Relaxed structures: NaZnF3

One point defect at a time was put into NaZnF3: F vacancy (site 2 of 2); Na vacancy; Zn-on-Na antisite. The perfect cell has 30 atoms. Its lattice was held, and the atoms relaxed.

NaZnF3 (Cmcm), relaxed in r2SCAN (VASP):
{"group": "Cmcm", "cell": {"a": 3.036, "b": 9.998, "c": 7.411}, "sites": [["F", "4c", 0, 0.0778, 0.75], ["F", "8f", 0, 0.3689, 0.5604], ["Na", "4c", 0, 0.2542, 0.25], ["Zn", "4a", 0, 0, 0]]}

A neutral F vacancy (site 2 of 2) in NaZnF3 (Cmcm), 30-atom cell, spin-polarized, relaxed in r2SCAN (VASP):
29
Lattice="4.5544 -4.9992 0 -4.5544 -4.9992 0 0 0 -7.411" pbc="T T T"
Zn -4.548 -5.005 -7.403
Zn -1.524 -5.005 -7.403
F -0.002 -3.692 -6.974
F 3.038 -3.692 -6.974
F -3.036 -3.706 -6.945
Na 1.518 -2.527 -5.66
F -1.552 -5.809 -5.571
F 1.518 -5.753 -5.564
F 0.033 -0.81 -5.571
Na 0.001 -7.446 -5.547
Na -1.519 -2.447 -5.547
F -3.036 -3.535 -4.161
F -0.026 -3.697 -4.137
F 3.062 -3.697 -4.137
Zn -4.44 -5.025 -3.69
Zn -1.632 -5.025 -3.69
Zn 1.518 -4.989 -3.704
F -0.028 -6.274 -3.243
F 3.064 -6.274 -3.243
Na 1.518 -7.534 -1.912
F 1.518 -4.186 -1.851
F 0.02 -9.219 -1.831
Na -1.451 -7.572 -1.788
F -1.538 -4.219 -1.831
Na -0.067 -2.572 -1.788
F -3.036 -6.324 -0.539
F 0.003 -6.317 -0.44
F 3.033 -6.317 -0.44
Zn 1.518 -5.013 -0.021

A neutral F vacancy (site 2 of 2) in NaZnF3 (Cmcm), 30-atom cell, spin-polarized, relaxed in PBEsol (GPAW):
29
Lattice="4.5651 -5.0509 0 -4.5651 -5.0509 0 0 0 -7.4365" pbc="T T T"
Zn -4.553 -5.061 -7.434
Zn -1.533 -5.061 -7.434
F -3.043 -3.757 -6.979
F -0.004 -3.751 -7.003
F 3.047 -3.751 -7.003
Na 1.522 -2.556 -5.681
Na -0.002 -7.514 -5.557
F -1.571 -5.861 -5.587
F 1.522 -5.803 -5.575
Na -1.52 -2.463 -5.557
F 0.05 -0.81 -5.587
F -3.043 -3.595 -4.166
F -0.015 -3.733 -4.141
F 3.059 -3.733 -4.141
Zn -4.477 -5.052 -3.717
Zn -1.61 -5.052 -3.717
Zn 1.522 -5.038 -3.712
F -0.028 -6.327 -3.267
F 3.072 -6.327 -3.267
Na 1.522 -7.603 -1.897
F 1.522 -4.252 -1.851
F 0.028 -9.326 -1.844
Na -1.462 -7.66 -1.8
F -1.549 -4.275 -1.844
Na -0.06 -2.609 -1.8
F -3.043 -6.376 -0.558
F 0.001 -6.373 -0.429
F 3.043 -6.373 -0.429
Zn 1.522 -5.07 -0.011

A neutral Na vacancy in NaZnF3 (Cmcm), 30-atom cell, spin-polarized, relaxed in r2SCAN (VASP):
{"group": "Amm2", "cell": {"a": 7.411, "b": 9.109, "c": 9.998}, "sites": [["F", "2a", 0, 0, 0.2591], ["F", "2b", 0.5, 0, 0.4075], ["F", "4c", 0.1825, 0, 0.9623], ["F", "4c", 0.3063, 0, 0.7026], ["F", "4d", 0, 0.1632, 0.7626], ["F", "4e", 0.5, 0.1694, 0.8991], ["F", "8f", 0.1917, 0.1653, 0.4631], ["F", "8f", 0.2967, 0.1741, 0.2055], ["Na", "2a", 0, 0, 0.5861], ["Na", "4d", 0, 0.168, 0.0898], ["Na", "4e", 0.5, 0.182, 0.581], ["Zn", "4c", 0.2558, 0, 0.3259], ["Zn", "8f", 0.2502, 0.1636, 0.8369]]}

A neutral Na vacancy in NaZnF3 (Cmcm), 30-atom cell, spin-polarized, relaxed in PBEsol (GPAW) (doubtful):
{"group": "Amm2", "cell": {"a": 7.437, "b": 9.13, "c": 10.102}, "sites": [["F", "2a", 0, 0, 0.2625], ["F", "2b", 0.5, 0, 0.4084], ["F", "4c", 0.1842, 0, 0.9599], ["F", "4c", 0.3043, 0, 0.7027], ["F", "4d", 0, 0.1634, 0.7629], ["F", "4e", 0.5, 0.1684, 0.8964], ["F", "8f", 0.1934, 0.1663, 0.4627], ["F", "8f", 0.2958, 0.1727, 0.2074], ["Na", "2a", 0, 0, 0.5849], ["Na", "4d", 0, 0.1673, 0.0913], ["Na", "4e", 0.5, 0.1857, 0.5793], ["Zn", "4c", 0.2559, 0, 0.3287], ["Zn", "8f", 0.25, 0.1637, 0.8355]]}

A neutral Zn-on-Na antisite in NaZnF3 (Cmcm), 30-atom cell, spin-polarized, relaxed in r2SCAN (VASP):
{"group": "Amm2", "cell": {"a": 7.411, "b": 9.109, "c": 9.998}, "sites": [["F", "2a", 0, 0, 0.2546], ["F", "2b", 0.5, 0, 0.4123], ["F", "4c", 0.1883, 0, 0.968], ["F", "4c", 0.3131, 0, 0.7059], ["F", "4d", 0, 0.161, 0.7544], ["F", "4e", 0.5, 0.1612, 0.9177], ["F", "8f", 0.1904, 0.1653, 0.4619], ["F", "8f", 0.3043, 0.1759, 0.2009], ["Na", "2a", 0, 0, 0.5805], ["Na", "4d", 0, 0.1691, 0.0898], ["Na", "4e", 0.5, 0.1631, 0.5818], ["Zn", "2b", 0.5, 0, 0.0738], ["Zn", "4c", 0.2552, 0, 0.3261], ["Zn", "8f", 0.2462, 0.1657, 0.8351]]}

A neutral Zn-on-Na antisite in NaZnF3 (Cmcm), 30-atom cell, spin-polarized, relaxed in PBEsol (GPAW):
{"group": "Amm2", "cell": {"a": 7.437, "b": 9.13, "c": 10.102}, "sites": [["F", "2a", 0, 0, 0.2556], ["F", "2b", 0.5, 0, 0.4118], ["F", "4c", 0.1905, 0, 0.9662], ["F", "4c", 0.3113, 0, 0.7061], ["F", "4d", 0, 0.164, 0.755], ["F", "4e", 0.5, 0.1583, 0.9193], ["F", "8f", 0.1916, 0.1662, 0.4612], ["F", "8f", 0.3103, 0.171, 0.2014], ["Na", "2a", 0, 0, 0.5832], ["Na", "4d", 0, 0.1682, 0.0885], ["Na", "4e", 0.5, 0.164, 0.5802], ["Zn", "2b", 0.5, 0, 0.0741], ["Zn", "4c", 0.2537, 0, 0.3288], ["Zn", "8f", 0.2476, 0.1662, 0.8342]]}
